Relaxed point defects in SrB2S4 (P21/c)

Each is one defect in a periodic cell, named by the atoms that it adds and removes. Nearby atoms may have rearranged, and its site needn't be the most stable one. Unless it was free, the lattice is the bulk crystal's, which may come from another functional.

B in place of one S atom (B25S47Sr12, charge -2, atomic moments summing to 0.5 μB), loosely relaxed in r2SCAN:
84
Lattice="-8.6321 0 5.7087 2.2705 0 11.5153 0 14.204 0" pbc="T T T"
Sr -1.635 8.576 1.174
S -1.588 3.32 2.789
S -0.526 10.853 2.937
S -4.603 4.294 3.179
B -4.732 8.252 3.228
S -3.135 7.19 3.675
B -3.168 3.23 3.901
S -3.846 1.445 3.97
Sr -2.755 12.793 4.136
Sr -0.47 5.598 4.566
Sr -6.855 5.353 4.737
S -5.94 8.456 4.696
B -6.525 10.295 4.666
B 0.039 10.367 4.742
S 0.63 8.537 4.791
S -6.466 0.064 4.887
S -0.056 0.059 4.934
B -5.405 1.628 5.081
S -5.088 11.317 5.38
S -2.658 3.832 5.674
S -8.113 10.476 5.755
S -1.544 10.525 5.823
B -5.485 2.866 6.039
S 0.772 2.783 6.056
B -5.593 12.966 6.193
B 0.799 13.019 6.185
B -4.347 3.908 6.689
S -4.816 5.812 6.768
Sr -3.812 8.669 6.803
S -3.927 13.584 6.854
Sr -7.691 1.603 7.149
Sr -1.784 1.429 7.303
B -7.563 10.994 7.56
B -0.989 10.975 7.636
S -6.941 12.804 7.584
S -0.346 12.786 7.706
S -7.647 7.03 7.783
S -1.144 7.039 7.815
B 0.426 5.93 8.219
B -6.037 5.962 8.21
S -6.146 9.907 8.264
S 0.42 9.877 8.318
S -3.748 3.435 8.542
S -2.579 10.766 8.702
S -0.285 4.347 8.928
S -6.731 4.353 8.901
B -6.818 8.322 9.02
B -0.259 8.284 9.054
S -5.981 1.43 9.544
S 0.397 1.428 9.507
S 1.31 7.184 9.452
S -5.241 7.256 9.482
B -5.328 3.241 9.603
B 1.1 3.218 9.594
Sr -4.809 12.723 9.653
Sr 1.723 12.814 9.835
Sr -2.605 5.618 10.357
B -2.049 10.315 10.502
S -1.408 8.5 10.576
S -2.246 0.079 10.707
B -7.148 1.197 11.047
B -0.686 1.193 11.072
S -7.158 11.423 11.145
S -0.649 11.431 11.186
S -4.817 3.698 11.429
S 1.653 3.66 11.405
S -3.666 10.506 11.535
S -1.35 2.79 11.828
B -1.339 13.024 11.92
S -6.275 14.137 12.294
S 0.207 14.158 12.31
S -7.058 5.689 12.413
B 0.097 3.826 12.527
B -6.44 3.862 12.456
S -0.481 5.668 12.471
Sr -5.888 8.556 12.611
B -3.149 10.973 13.349
Sr -3.63 1.5 13.39
S -2.477 12.774 13.44
S -3.264 6.942 13.502
B -1.675 5.882 13.948
S -1.762 9.844 14.033
S -5.921 3.371 14.259
S -4.775 10.824 14.381
